Relaxed point defects in MgCr2O4 (Fd-3m)

Each is one defect in a periodic cell, named by the atoms that it adds and removes. Nearby atoms may have rearranged, and its site needn't be the most stable one. Unless it was free, the lattice is the bulk crystal's, which may come from another functional.

One interstitial H atom (Cr8HMg4O16, net moment 1 μB), relaxed in r2SCAN+U with the lattice free:
29
Lattice="-0.0207 4.1643 4.2183 0.0428 4.1861 -4.2406 -8.4118 -0.0219 0.0642" pbc="T T T"
Mg -7.383 5.187 -3.117
O -4.076 4.309 -2.264
Cr -0.049 2.117 -2.084
Cr -2.09 4.236 -2.123
O -2.008 2.226 -2.019
O -0.099 4.116 -2.006
O -6.419 2.019 -1.737
Mg -5.125 3.342 -0.953
H -6.445 1.667 -0.82
O -4.267 6.391 -0.155
O -0.128 2.208 -0.086
O -2.024 4.127 -0.111
Cr -6.327 6.291 -0.063
Cr -2.106 2.119 -0.004
Cr -0.016 4.229 -0.003
O -2.205 0.12 0.105
O -4.076 2.046 0.077
O -6.433 4.296 0.139
O -8.349 6.205 0.21
Mg -3.164 5.278 1.039
O -2.202 2.039 1.999
O -6.174 2.212 1.966
Cr -4.216 2.119 2.08
Cr -6.317 4.124 2.095
O -8.331 4.259 2.066
O -4.317 4.12 2.176
Mg -1.078 3.156 3.173
O -6.242 4.146 4.118
Cr -4.23 4.201 4.188
